Relaxed structures: I41/amd ZrSiO4(110) on Pnma TlAgTe(001)

3 cells of ZrSiO4(110) on 2 of TlAgTe(001), with [1-10] along [010]; the film is strained by +4.4% and −2.9% in the plane and −1.3% along its normal. The learned potential PET-MAD placed the film on the substrate, for up to three pairs of terminations. DFT then relaxed up to 6 Å on each side of the interface, with the rest of the substrate held and the rest of the film rigid, and the same atoms of each slab alone.

The interface (24 Ag, 96 O, 24 Si, 24 Te, 24 Tl and 24 Zr atoms), relaxed in r2SCAN+rVV10:
216
Lattice="-9.7517 0 0 -4.8758 -8.7247 0 0 0 56" pbc="T T F"
Te -8.527 -6.085 7.129
Te -3.651 -6.085 7.129
Tl -10.961 -8.374 7.496
Tl -6.085 -8.374 7.496
Ag -8.53 -3.561 7.922
Ag -3.654 -3.561 7.922
Tl -10.966 -4.614 9.253
Tl -6.09 -4.614 9.253
Te -8.533 -1.441 9.49
Te -3.658 -1.441 9.49
Ag -13.406 -7.132 9.725
Ag -8.531 -7.132 9.725
Ag -6.094 -1.536 10.929
Ag -1.218 -1.536 10.929
Te -10.969 -7.217 11.254
Te -6.093 -7.217 11.254
Tl -8.528 -4.423 11.82
Tl -3.652 -4.423 11.82
Tl -8.533 -0.109 12.925
Tl -3.657 -0.109 12.925
Te -10.971 -2.749 13.476
Te -6.095 -2.749 13.476
Ag -10.971 -5.788 13.652
Ag -6.095 -5.788 13.652
Ag -8.533 -2.937 14.93
Ag -3.657 -2.937 14.93
Te -8.533 -5.976 15.107
Te -3.657 -5.976 15.107
Tl -10.971 -8.616 15.658
Tl -6.095 -8.616 15.658
Tl -10.971 -4.254 16.84
Tl -6.095 -4.254 16.84
Te -8.533 -1.614 17.391
Te -3.657 -1.614 17.391
Ag -13.409 -7.299 17.568
Ag -8.533 -7.299 17.568
Ag -6.095 -1.425 18.846
Ag -1.219 -1.425 18.846
Te -10.971 -7.111 19.022
Te -6.095 -7.111 19.022
Tl -8.533 -4.471 19.573
Tl -3.657 -4.471 19.573
Tl -8.533 -0.109 20.756
Tl -3.657 -0.109 20.756
Te -10.971 -2.749 21.306
Te -6.095 -2.749 21.306
Ag -10.971 -5.788 21.483
Ag -6.095 -5.788 21.483
Ag -8.533 -2.937 22.761
Ag -3.657 -2.937 22.761
Te -8.533 -5.976 22.938
Te -3.657 -5.976 22.938
Tl -10.971 -8.616 23.488
Tl -6.095 -8.616 23.488
Tl -6.142 -4.356 24.562
Tl -10.928 -4.243 24.712
Te -3.763 -1.518 25.167
Ag -13.265 -7.4 25.368
Ag -8.648 -7.211 25.438
Te -8.393 -1.712 25.354
Ag -1.272 -1.506 26.536
Te -6.088 -7.164 26.699
Tl -3.796 -4.537 26.918
Te -10.955 -6.855 26.994
Ag -6.025 -2.175 26.958
Tl -8.275 -4.372 27.815
Tl -8.424 -0.184 28.337
Tl -3.834 -0.343 28.386
Ag -11.14 -4.702 28.649
Ag -5.712 -6.288 29.269
Te -1.23 -2.067 29.297
Te -5.426 -3.547 29.407
O -7.517 -7.309 30.827
O -3.95 -7.029 30.85
O -12.227 -4.628 30.841
O -8.783 -4.092 30.837
O -7.515 -1.516 30.857
O -4.1 -0.989 30.934
Si -8.149 -2.808 31.636
Si -8.15 -8.564 31.7
Si -3.257 -5.767 31.661
Zr -3.267 -2.798 31.667
Zr -13.028 -8.664 31.967
Zr -8.133 -5.672 31.951
O -4.232 -4.759 32.528
O -2.271 -0.836 32.537
O -9.071 -7.576 32.646
O -12.062 -6.752 32.594
O -7.177 -3.758 32.596
O -9.122 -1.859 32.597
O -6.568 -6.113 33.24
O -9.722 -5.286 33.237
O -11.526 -3.202 33.198
O -4.76 -2.412 33.216
O -6.564 -0.318 33.245
O -4.822 -8.227 33.269
Zr -5.663 -4.245 34.048
Zr -10.581 -7.164 34.094
Si -5.705 -7.167 34.118
Si -10.637 -4.237 34.07
Si -5.653 -1.372 34.079
Zr -0.867 -1.365 34.056
O -11.49 -5.306 34.928
O -9.755 -3.209 34.948
O -6.541 -2.404 34.946
O -4.804 -0.304 34.941
O -6.599 -8.209 34.952
O -4.817 -6.119 34.952
O -12.143 -7.575 35.518
O -9.026 -6.759 35.524
O -7.276 -4.664 35.502
O -4.135 -3.859 35.517
O -2.402 -1.753 35.513
O -9.012 -0.951 35.509
Si -13.019 -8.622 36.381
Zr -8.144 -8.623 36.38
Si -8.143 -5.714 36.381
Zr -3.268 -5.715 36.38
Zr -8.144 -2.807 36.38
Si -3.267 -2.806 36.381
O -13.904 -7.578 37.242
O -7.257 -6.759 37.24
O -9.028 -4.67 37.242
O -2.381 -3.851 37.24
O -4.153 -1.761 37.242
O -7.257 -0.943 37.24
O -9.696 -8.213 37.826
O -11.467 -6.123 37.825
O -4.82 -5.305 37.826
O -6.591 -3.215 37.825
O -9.696 -2.397 37.826
O -1.716 -0.307 37.825
Si -10.582 -7.168 38.685
Zr -5.705 -7.167 38.686
Zr -10.58 -4.259 38.686
Si -5.707 -4.26 38.685
Zr -5.705 -1.351 38.686
Si -0.831 -1.351 38.685
O -11.465 -8.213 39.548
O -9.701 -6.123 39.549
O -6.589 -5.304 39.548
O -4.825 -3.215 39.549
O -1.713 -2.396 39.548
O -9.701 -0.307 39.549
O -7.262 -7.578 40.129
O -4.15 -6.758 40.13
O -12.138 -4.669 40.129
O -9.025 -3.85 40.13
O -7.262 -1.761 40.129
O -4.15 -0.942 40.13
Zr -13.02 -8.623 40.991
Si -8.143 -8.622 40.992
Zr -8.144 -5.715 40.991
Si -3.267 -5.714 40.992
Si -8.143 -2.806 40.992
Zr -3.268 -2.807 40.991
O -9.028 -7.578 41.853
O -12.133 -6.759 41.851
O -4.153 -4.67 41.853
O -7.257 -3.851 41.851
O -9.029 -1.761 41.853
O -2.381 -0.943 41.851
O -4.82 -8.213 42.438
O -6.591 -6.123 42.437
O -9.696 -5.305 42.438
O -11.467 -3.215 42.437
O -4.82 -2.397 42.438
O -6.591 -0.307 42.437
Zr -10.58 -7.167 43.297
Si -5.707 -7.168 43.297
Si -10.583 -4.26 43.297
Zr -5.705 -4.259 43.297
Si -5.707 -1.351 43.297
Zr -0.829 -1.351 43.297
O -6.575 -8.218 44.168
O -4.838 -6.117 44.168
O -11.45 -5.31 44.168
O -9.714 -3.209 44.168
O -6.575 -2.401 44.168
O -4.838 -0.301 44.168
O -12.148 -7.571 44.727
O -9.015 -6.765 44.726
O -7.272 -4.663 44.727
O -4.139 -3.856 44.726
O -2.396 -1.755 44.727
O -9.015 -0.948 44.726
Si -13.019 -8.622 45.579
Zr -8.144 -8.623 45.617
Si -8.143 -5.714 45.579
Zr -3.268 -5.715 45.617
Zr -8.144 -2.806 45.617
Si -3.267 -2.806 45.579
O -13.926 -7.582 46.432
O -7.237 -6.755 46.434
O -9.05 -4.674 46.432
O -2.362 -3.846 46.434
O -4.174 -1.766 46.432
O -7.237 -0.938 46.434
O -9.579 -8.113 47.12
O -11.589 -6.223 47.124
O -4.703 -5.205 47.12
O -6.714 -3.315 47.124
O -9.579 -2.297 47.12
O -1.838 -0.406 47.124
Zr -5.706 -7.17 47.782
Zr -10.582 -4.261 47.782
Zr -5.706 -1.353 47.782
Si -10.582 -7.168 48.065
Si -5.706 -4.26 48.065
Si -0.83 -1.352 48.065
O -11.191 -8.456 48.864
O -9.966 -5.881 48.86
O -6.315 -5.548 48.864
O -5.09 -2.973 48.86
O -11.191 -2.64 48.864
O -0.215 -0.065 48.86

The strained slab of I41/amd ZrSiO4(110) alone (96 O, 24 Si and 24 Zr atoms), relaxed in r2SCAN+rVV10:
144
Lattice="-9.7517 0 0 -4.8758 -8.7247 0 0 0 32" pbc="T T F"
O -7.503 -7.347 6.99
O -13.638 -7.005 6.989
O -2.627 -4.439 6.99
O -8.762 -4.097 6.989
O -7.503 -1.531 6.99
O -3.886 -1.188 6.989
Si -8.133 -8.63 7.781
Si -3.257 -5.722 7.781
Si -8.133 -2.814 7.781
Zr -13.009 -8.63 8.05
Zr -8.133 -5.722 8.049
Zr -3.257 -2.814 8.05
O -9.136 -7.679 8.716
O -12.008 -6.673 8.717
O -4.26 -4.771 8.716
O -7.132 -3.765 8.717
O -9.136 -1.863 8.716
O -2.256 -0.857 8.717
O -4.794 -8.222 9.408
O -6.597 -6.131 9.409
O -9.669 -5.313 9.408
O -11.473 -3.222 9.409
O -4.794 -2.405 9.408
O -6.597 -0.314 9.409
Zr -10.571 -7.176 10.225
Zr -5.695 -4.268 10.225
Zr -0.819 -1.36 10.225
Si -5.695 -7.176 10.26
Si -10.571 -4.268 10.26
Si -5.695 -1.36 10.26
O -6.569 -8.226 11.112
O -4.822 -6.127 11.112
O -11.444 -5.318 11.111
O -9.698 -3.219 11.112
O -6.569 -2.409 11.112
O -4.822 -0.31 11.112
O -12.14 -7.58 11.671
O -9.002 -6.772 11.672
O -7.264 -4.671 11.671
O -4.126 -3.864 11.672
O -2.388 -1.763 11.671
O -9.002 -0.956 11.672
Si -13.008 -8.63 12.542
Zr -8.133 -8.631 12.541
Si -8.132 -5.722 12.542
Zr -3.257 -5.723 12.541
Zr -8.133 -2.815 12.541
Si -3.257 -2.814 12.542
O -13.894 -7.586 13.403
O -7.247 -6.767 13.401
O -9.018 -4.678 13.403
O -2.371 -3.859 13.401
O -4.142 -1.769 13.403
O -7.247 -0.951 13.401
O -9.686 -8.221 13.987
O -11.457 -6.131 13.986
O -4.81 -5.313 13.987
O -6.581 -3.223 13.986
O -9.686 -2.405 13.987
O -1.705 -0.315 13.986
Si -10.572 -7.176 14.846
Zr -5.694 -7.175 14.847
Zr -10.57 -4.267 14.847
Si -5.696 -4.268 14.846
Zr -5.694 -1.359 14.847
Si -0.82 -1.359 14.846
O -11.454 -8.221 15.709
O -9.69 -6.131 15.71
O -6.578 -5.312 15.709
O -4.815 -3.223 15.71
O -1.703 -2.404 15.709
O -9.69 -0.315 15.71
O -7.251 -7.586 16.29
O -4.139 -6.766 16.291
O -12.127 -4.677 16.29
O -9.015 -3.858 16.291
O -7.251 -1.769 16.29
O -4.139 -0.95 16.291
Zr -13.009 -8.631 17.152
Si -8.132 -8.63 17.153
Zr -8.133 -5.723 17.152
Si -3.257 -5.722 17.153
Si -8.132 -2.814 17.153
Zr -3.257 -2.815 17.152
O -9.018 -7.586 18.014
O -12.123 -6.767 18.012
O -4.142 -4.678 18.014
O -7.247 -3.859 18.012
O -9.018 -1.769 18.014
O -2.371 -0.951 18.012
O -4.81 -8.221 18.599
O -6.581 -6.131 18.598
O -9.686 -5.313 18.599
O -11.457 -3.223 18.598
O -4.81 -2.405 18.599
O -6.581 -0.315 18.598
Zr -10.57 -7.175 19.458
Si -5.696 -7.176 19.458
Si -10.572 -4.268 19.458
Zr -5.694 -4.267 19.458
Si -5.696 -1.359 19.458
Zr -0.818 -1.359 19.458
O -6.564 -8.226 20.329
O -4.828 -6.125 20.329
O -11.44 -5.318 20.329
O -9.704 -3.217 20.329
O -6.564 -2.409 20.329
O -4.828 -0.309 20.329
O -12.137 -7.579 20.888
O -9.004 -6.773 20.887
O -7.261 -4.671 20.888
O -4.128 -3.864 20.887
O -2.385 -1.763 20.888
O -9.004 -0.956 20.887
Si -13.008 -8.63 21.74
Si -8.132 -5.722 21.74
Si -3.256 -2.814 21.74
Zr -8.134 -8.631 21.778
Zr -3.258 -5.723 21.778
Zr -8.134 -2.814 21.778
O -13.915 -7.59 22.593
O -7.227 -6.763 22.595
O -9.04 -4.682 22.593
O -2.351 -3.854 22.595
O -4.164 -1.774 22.593
O -7.227 -0.946 22.595
O -9.569 -8.121 23.281
O -11.579 -6.231 23.285
O -4.693 -5.213 23.281
O -6.703 -3.323 23.285
O -9.569 -2.305 23.281
O -1.827 -0.414 23.285
Zr -5.696 -7.178 23.943
Zr -10.571 -4.269 23.943
Zr -5.696 -1.361 23.943
Si -10.571 -7.176 24.226
Si -5.695 -4.268 24.226
Si -0.82 -1.36 24.226
O -11.181 -8.464 25.025
O -9.956 -5.889 25.021
O -6.305 -5.556 25.025
O -5.08 -2.981 25.021
O -11.181 -2.648 25.025
O -0.204 -0.073 25.021

The interface (24 Ag, 96 O, 24 Si, 24 Te, 24 Tl and 24 Zr atoms), relaxed in r2SCAN+rVV10:
216
Lattice="-9.7517 0 0 -4.8758 -8.7247 0 0 0 57.6" pbc="T T F"
Tl -10.966 -4.087 7.073
Tl -6.09 -4.087 7.073
Te -8.53 -2.106 7.823
Te -3.654 -2.106 7.823
Ag -13.4 -8.202 8.745
Ag -8.524 -8.202 8.745
Ag -6.092 -1.274 9.304
Ag -1.216 -1.274 9.304
Te -10.963 -6.949 9.368
Te -6.088 -6.949 9.368
Tl -8.528 -4.534 10.176
Tl -3.652 -4.534 10.176
Tl -8.533 -0.233 11.57
Tl -3.657 -0.233 11.57
Te -10.97 -2.724 11.812
Te -6.095 -2.724 11.812
Ag -10.97 -5.879 11.987
Ag -6.094 -5.879 11.987
Ag -8.533 -2.937 13.315
Ag -3.657 -2.937 13.315
Te -8.533 -5.976 13.491
Te -3.657 -5.976 13.491
Tl -10.971 -8.616 14.042
Tl -6.095 -8.616 14.042
Tl -10.971 -4.254 15.225
Tl -6.095 -4.254 15.225
Te -8.533 -1.614 15.775
Te -3.657 -1.614 15.775
Ag -13.409 -7.299 15.952
Ag -8.533 -7.299 15.952
Ag -6.095 -1.425 17.23
Ag -1.219 -1.425 17.23
Te -10.971 -7.111 17.407
Te -6.095 -7.111 17.407
Tl -8.533 -4.471 17.957
Tl -3.657 -4.471 17.957
Tl -8.533 -0.109 19.14
Tl -3.657 -0.109 19.14
Te -10.971 -2.749 19.69
Te -6.095 -2.749 19.69
Ag -10.971 -5.788 19.867
Ag -6.095 -5.788 19.867
Ag -8.533 -2.937 21.145
Ag -3.657 -2.937 21.145
Te -8.533 -5.976 21.322
Te -3.657 -5.976 21.322
Tl -10.971 -8.616 21.872
Tl -6.095 -8.616 21.872
Tl -10.971 -4.254 23.055
Tl -6.095 -4.254 23.055
Te -8.533 -1.614 23.605
Te -3.657 -1.614 23.605
Ag -13.409 -7.299 23.782
Ag -8.533 -7.299 23.782
Ag -1.222 -1.778 25.117
Ag -6.086 -1.648 25.136
Te -10.963 -7.072 25.27
Te -6.111 -7.006 25.277
Tl -8.554 -4.587 25.592
Tl -3.639 -4.625 25.616
Tl -8.594 -0.157 26.878
Tl -3.597 -0.115 26.919
Ag -10.915 -5.635 27.776
Te -10.984 -2.561 27.808
Te -6.106 -2.502 27.821
Ag -6.141 -5.722 27.884
Ag -8.516 -3.799 28.403
Ag -3.694 -3.787 28.408
Te -3.621 -6.447 29.147
Te -8.577 -6.389 29.375
Tl -10.975 -8.653 29.987
Tl -6.082 -8.312 30.151
O -3.03 -4.472 32.413
O -9.209 -4.096 32.419
O -7.913 -1.55 32.397
O -4.247 -1.21 32.387
O -7.762 -7.43 32.493
O -4.367 -7.029 32.464
Si -8.505 -8.673 33.228
Si -3.671 -5.75 33.201
Si -8.542 -2.833 33.195
Zr -8.527 -5.745 33.41
Zr -13.426 -8.656 33.482
Zr -3.65 -2.855 33.471
O -9.546 -7.697 34.084
O -12.409 -6.708 34.116
O -4.653 -4.791 34.148
O -7.529 -3.799 34.105
O -9.521 -1.876 34.15
O -2.686 -0.918 34.189
O -5.212 -8.256 34.839
O -7.015 -6.145 34.833
O -10.049 -5.35 34.815
O -2.106 -3.26 34.819
O -5.203 -2.432 34.811
O -6.998 -0.338 34.824
Zr -10.965 -7.203 35.628
Zr -6.104 -4.295 35.637
Si -6.113 -7.198 35.677
Si -10.955 -4.306 35.665
Si -6.096 -1.387 35.669
Zr -1.219 -1.393 35.655
O -6.979 -8.251 36.535
O -5.229 -6.154 36.528
O -11.836 -5.353 36.516
O -10.091 -3.254 36.526
O -6.971 -2.435 36.522
O -5.214 -0.337 36.513
O -12.541 -7.608 37.084
O -9.404 -6.801 37.087
O -7.664 -4.696 37.092
O -4.526 -3.892 37.085
O -2.783 -1.793 37.094
O -9.406 -0.987 37.095
Si -13.409 -8.659 37.956
Zr -8.534 -8.66 37.955
Si -8.533 -5.751 37.956
Zr -3.658 -5.752 37.955
Zr -8.534 -2.843 37.955
Si -3.657 -2.842 37.956
O -4.543 -7.615 38.817
O -7.647 -6.796 38.815
O -9.418 -4.706 38.817
O -2.771 -3.888 38.815
O -4.543 -1.798 38.817
O -7.647 -0.979 38.815
O -10.086 -8.25 39.402
O -11.857 -6.16 39.401
O -5.21 -5.342 39.402
O -6.981 -3.252 39.401
O -10.086 -2.433 39.402
O -2.106 -0.343 39.401
Si -10.973 -7.205 40.261
Zr -6.095 -7.204 40.261
Zr -10.97 -4.296 40.261
Si -6.097 -4.296 40.261
Zr -6.095 -1.387 40.261
Si -1.221 -1.388 40.261
O -11.855 -8.249 41.123
O -10.091 -6.16 41.124
O -6.979 -5.341 41.123
O -5.215 -3.252 41.124
O -2.103 -2.433 41.123
O -0.339 -0.344 41.124
O -7.652 -7.614 41.704
O -4.54 -6.795 41.706
O -2.776 -4.706 41.704
O -9.415 -3.887 41.706
O -7.652 -1.798 41.704
O -4.54 -0.979 41.706
Zr -13.409 -8.66 42.567
Si -8.533 -8.659 42.568
Zr -8.534 -5.752 42.567
Si -3.657 -5.751 42.568
Si -8.533 -2.842 42.568
Zr -3.658 -2.843 42.567
O -9.418 -7.615 43.429
O -12.523 -6.796 43.427
O -4.543 -4.706 43.429
O -7.647 -3.888 43.427
O -9.419 -1.798 43.429
O -2.771 -0.979 43.427
O -5.21 -8.25 44.013
O -6.981 -6.16 44.012
O -10.086 -5.342 44.013
O -2.106 -3.252 44.012
O -5.21 -2.433 44.013
O -6.981 -0.343 44.012
Zr -10.97 -7.204 44.873
Si -6.097 -7.205 44.872
Si -10.973 -4.296 44.872
Zr -6.095 -4.296 44.873
Si -6.097 -1.388 44.872
Zr -1.219 -1.387 44.873
O -6.965 -8.255 45.744
O -5.228 -6.154 45.743
O -11.84 -5.346 45.744
O -10.104 -3.246 45.743
O -6.965 -2.438 45.744
O -5.228 -0.338 45.743
O -12.537 -7.608 46.303
O -9.405 -6.801 46.302
O -7.662 -4.699 46.303
O -4.529 -3.893 46.302
O -2.786 -1.791 46.303
O -9.405 -0.985 46.302
Si -13.409 -8.659 47.155
Zr -8.534 -8.66 47.193
Si -8.533 -5.751 47.155
Zr -3.658 -5.751 47.193
Zr -8.534 -2.843 47.193
Si -3.657 -2.842 47.155
O -4.564 -7.619 48.007
O -7.627 -6.792 48.009
O -9.44 -4.71 48.007
O -2.752 -3.883 48.009
O -4.564 -1.802 48.007
O -7.627 -0.975 48.009
O -9.969 -8.15 48.695
O -11.979 -6.26 48.7
O -5.093 -5.242 48.695
O -7.104 -3.351 48.7
O -9.969 -2.333 48.695
O -2.228 -0.443 48.7
Zr -6.096 -7.206 49.357
Zr -10.972 -4.298 49.357
Zr -6.096 -1.39 49.357
Si -10.972 -7.205 49.64
Si -6.096 -4.297 49.64
Si -1.22 -1.389 49.64
O -11.581 -8.493 50.439
O -10.356 -5.918 50.435
O -6.705 -5.585 50.439
O -5.481 -3.01 50.435
O -1.829 -2.676 50.439
O -0.605 -0.102 50.435

The interface (24 Ag, 96 O, 24 Si, 24 Te, 24 Tl and 24 Zr atoms), relaxed in r2SCAN+rVV10:
216
Lattice="-9.7517 0 0 -4.8758 -8.7247 0 0 0 60.48" pbc="T T F"
Tl -6.088 -0.215 7.911
Tl -1.213 -0.215 7.911
Te -8.539 -1.992 9.182
Te -3.663 -1.992 9.182
Ag -13.396 -8.197 10.335
Ag -8.52 -8.197 10.335
Te -10.958 -6.947 10.914
Te -6.082 -6.947 10.914
Ag -6.098 -1.329 10.863
Ag -1.222 -1.329 10.863
Tl -8.527 -4.476 11.449
Tl -3.651 -4.476 11.449
Tl -8.534 -0.228 13.132
Tl -3.658 -0.228 13.132
Te -10.971 -2.775 13.291
Te -6.095 -2.775 13.291
Ag -10.971 -5.843 13.515
Ag -6.095 -5.843 13.515
Ag -8.533 -2.937 14.805
Ag -3.657 -2.937 14.805
Te -8.533 -5.976 14.982
Te -3.657 -5.976 14.982
Tl -10.971 -8.616 15.532
Tl -6.095 -8.616 15.532
Tl -10.971 -4.254 16.715
Tl -6.095 -4.254 16.715
Te -8.533 -1.614 17.265
Te -3.657 -1.614 17.265
Ag -13.409 -7.299 17.442
Ag -8.533 -7.299 17.442
Ag -6.095 -1.425 18.72
Ag -1.219 -1.425 18.72
Te -10.971 -7.111 18.897
Te -6.095 -7.111 18.897
Tl -8.533 -4.471 19.447
Tl -3.657 -4.471 19.447
Tl -8.533 -0.109 20.63
Tl -3.657 -0.109 20.63
Te -10.971 -2.749 21.18
Te -6.095 -2.749 21.18
Ag -10.971 -5.788 21.357
Ag -6.095 -5.788 21.357
Ag -8.533 -2.937 22.635
Ag -3.657 -2.937 22.635
Te -8.533 -5.976 22.812
Te -3.657 -5.976 22.812
Tl -10.971 -8.616 23.362
Tl -6.095 -8.616 23.362
Tl -10.971 -4.254 24.545
Tl -6.095 -4.254 24.545
Te -8.533 -1.614 25.096
Te -3.657 -1.614 25.096
Ag -13.409 -7.299 25.272
Ag -8.533 -7.299 25.272
Ag -1.219 -1.532 26.543
Ag -6.092 -1.607 26.603
Te -10.98 -7.151 26.767
Te -6.11 -7.119 26.797
Tl -8.556 -4.593 26.98
Tl -3.711 -4.605 26.982
Tl -8.505 -0.137 28.608
Tl -3.658 -0.133 28.624
Te -10.928 -2.621 29.124
Ag -10.987 -5.681 29.163
Te -6.059 -2.617 29.215
Ag -6.148 -5.761 29.309
Ag -8.454 -3.893 29.789
Ag -3.619 -3.874 29.775
Te -8.668 -6.404 30.911
Te -3.726 -6.404 30.878
Tl -10.996 -4.276 32.056
Tl -6.134 -5.058 32.394
O -7.892 -1.272 34.446
O -7.81 -7.114 34.483
O -4.332 -6.735 34.49
O -3.023 -4.189 34.459
O -9.174 -3.823 34.463
O -4.256 -0.933 34.451
Si -8.499 -8.378 35.245
Si -8.516 -2.55 35.248
Si -3.659 -5.465 35.262
Zr -13.398 -8.373 35.503
Zr -8.488 -5.469 35.487
Zr -3.65 -2.549 35.524
O -9.512 -7.411 36.153
O -12.388 -6.422 36.163
O -4.631 -4.505 36.209
O -7.515 -3.508 36.174
O -9.51 -1.595 36.187
O -2.65 -0.612 36.2
O -5.177 -7.967 36.88
O -6.979 -5.867 36.879
O -10.037 -5.059 36.863
O -2.093 -2.967 36.863
O -5.184 -2.143 36.872
O -6.982 -0.051 36.865
Zr -10.948 -6.915 37.676
Si -6.078 -6.918 37.726
Si -10.943 -4.014 37.712
Zr -6.082 -4.007 37.692
Si -6.084 -1.096 37.721
Zr -1.199 -1.104 37.692
O -6.954 -7.967 38.577
O -5.207 -5.869 38.581
O -11.823 -5.062 38.562
O -10.076 -2.964 38.572
O -6.955 -2.146 38.574
O -5.203 -0.047 38.566
O -12.521 -7.321 39.132
O -9.384 -6.514 39.133
O -7.645 -4.41 39.138
O -4.511 -3.605 39.137
O -2.77 -1.505 39.135
O -9.387 -0.699 39.14
Si -13.39 -8.371 40.004
Zr -8.515 -8.372 40.002
Si -8.514 -5.463 40.004
Zr -3.639 -5.464 40.002
Zr -8.515 -2.556 40.002
Si -3.639 -2.555 40.004
O -4.524 -7.327 40.864
O -7.629 -6.508 40.862
O -9.4 -4.419 40.864
O -2.753 -3.6 40.862
O -4.524 -1.511 40.864
O -7.629 -0.692 40.862
O -10.068 -7.962 41.449
O -11.839 -5.872 41.448
O -5.192 -5.054 41.449
O -6.963 -2.964 41.448
O -10.068 -2.146 41.449
O -2.087 -0.056 41.448
Si -10.954 -6.917 42.308
Zr -6.076 -6.916 42.309
Zr -10.952 -4.008 42.309
Si -6.078 -4.009 42.308
Zr -6.076 -1.1 42.309
Si -1.202 -1.101 42.308
O -11.836 -7.962 43.17
O -10.072 -5.872 43.171
O -6.96 -5.054 43.17
O -5.196 -2.964 43.171
O -2.085 -2.145 43.17
O -0.321 -0.056 43.171
O -7.633 -7.327 43.752
O -4.521 -6.508 43.753
O -2.758 -4.419 43.752
O -9.397 -3.599 43.753
O -7.633 -1.51 43.752
O -4.521 -0.691 43.753
Zr -13.391 -8.372 44.614
Si -8.514 -8.371 44.615
Zr -8.515 -5.464 44.614
Si -3.639 -5.463 44.615
Si -8.514 -2.555 44.615
Zr -3.639 -2.556 44.614
O -9.4 -7.327 45.476
O -12.504 -6.508 45.474
O -4.524 -4.419 45.476
O -7.629 -3.6 45.474
O -9.4 -1.511 45.476
O -2.753 -0.692 45.474
O -5.192 -7.962 46.06
O -6.963 -5.872 46.059
O -10.068 -5.054 46.06
O -2.087 -2.964 46.059
O -5.192 -2.146 46.06
O -6.963 -0.056 46.059
Zr -10.952 -6.916 46.92
Si -6.078 -6.917 46.919
Si -10.954 -4.009 46.919
Zr -6.076 -4.008 46.92
Si -6.078 -1.101 46.919
Zr -1.2 -1.1 46.92
O -6.946 -7.967 47.791
O -5.21 -5.867 47.79
O -11.822 -5.059 47.791
O -10.085 -2.958 47.79
O -6.946 -2.151 47.791
O -5.21 -0.05 47.79
O -12.519 -7.32 48.35
O -9.386 -6.514 48.349
O -7.643 -4.412 48.35
O -4.51 -3.606 48.349
O -2.767 -1.504 48.35
O -9.386 -0.697 48.349
Si -13.39 -8.371 49.202
Zr -8.515 -8.372 49.24
Si -8.514 -5.463 49.202
Zr -3.64 -5.464 49.24
Zr -8.515 -2.555 49.24
Si -3.638 -2.555 49.202
O -4.546 -7.331 50.055
O -7.609 -6.504 50.056
O -9.422 -4.423 50.055
O -2.733 -3.596 50.056
O -4.546 -1.515 50.055
O -7.609 -0.687 50.056
O -9.951 -7.862 50.742
O -11.961 -5.972 50.747
O -5.075 -4.954 50.742
O -7.085 -3.064 50.747
O -9.951 -2.046 50.742
O -2.209 -0.156 50.747
Zr -6.077 -6.919 51.404
Zr -10.953 -4.011 51.404
Zr -6.077 -1.102 51.404
Si -10.953 -6.918 51.687
Si -6.077 -4.009 51.687
Si -1.202 -1.101 51.687
O -5.462 -8.539 52.482
O -11.563 -8.205 52.486
O -10.338 -5.631 52.482
O -6.687 -5.297 52.486
O -5.462 -2.722 52.482
O -1.811 -2.389 52.486
